Computed properties of Cu2ZrCl6 (R3)

This crystal was modelled from Cu2SnCl6 (R3; itself a constructed crystal) by replacing Sn by Zr.

Structure relaxed by r2SCAN+D3(BJ) in our DFT code. Also run on that structure: mTASK (VASP). Relaxed separately: the hybrid HSE06+D3(BJ) (our DFT code) and rVV10 (our DFT code).

Computing times, on virtual CPUs of a shared AMD EPYC server
Method | k-points | One run
r2SCAN+D3(BJ) (our DFT code) | 6×6×6 | 1.8 min on 1 CPU
rVV10 (our DFT code) | 6×6×6 | 76 s on 1 CPU
r2SCAN+rVV10 (VASP) | 6×6×6 | not given
mTASK (VASP) | 6×6×6 | not given
DD-r2SCANH (our DFT code) | 3×3×3 | 1.7 min on 1 CPU
HSE06+D3(BJ) (our DFT code) | 6×6×6 | 3.5 min on 6 CPUs
One run is the wall time to compute the 9-atom cell from scratch, at fixed geometry with those k-points, plus any analysis of its bands, orbitals and charges, which differs between methods. One run of DD-r2SCANH (our DFT code) leaves out the run for its permittivity.

HSE06+D3(BJ) (our DFT code): In tests on layered crystals, this functional made a layer's own lattice about 1% too small, and put the layers about 3% too close. mTASK is a more strongly nonlocal form of the meta-GGA TASK, made for the gaps of low-dimensional materials.

data_Cu2ZrCl6
_symmetry_space_group_name_H-M 'R3'
_symmetry_Int_Tables_number 146
_cell_length_a 6.349
_cell_length_b 6.349
_cell_length_c 17.762
_cell_angle_alpha 90
_cell_angle_beta 90
_cell_angle_gamma 120
loop_
_atom_site_label
_atom_site_fract_x
_atom_site_fract_y
_atom_site_fract_z
Cl1 0.3104 0.3189 0.3184
Cl2 0.0097 0.355 0.1502
Cu1 0 0 0.9929
Cu2 0 0 0.1437
Zr1 0 0 0.4019

Zr has 6 Cl at 2.48 to 2.49 Å.

Property | Method and value
Band gap (eV) | r2SCAN+D3(BJ) gives 1.86, HSE06+D3(BJ) gives 3.16, rVV10 gives 1.59, mTASK gives 2.13
Formation energy (eV/atom) | r2SCAN+D3(BJ) gives −1.447, HSE06+D3(BJ) gives −1.386, rVV10 gives −1.376
Volume per atom (Å³) | r2SCAN+D3(BJ) gives 22.97, HSE06+D3(BJ) gives 22.61, rVV10 gives 23.36
Bulk modulus (GPa) | rVV10 gives 20
Harmonic-mean hole mass (m_e) | HSE06+D3(BJ) gives 1.73, rVV10 gives 2.25
Shear modulus (GPa) | rVV10 gives 8

In r2SCAN+D3(BJ) the gap is indirect; the valence edge is mainly Cu d and Cl p; the conduction edge is mainly Zr d.

At 0 K, r2SCAN+D3(BJ) finds no imaginary vibration at the zone centre.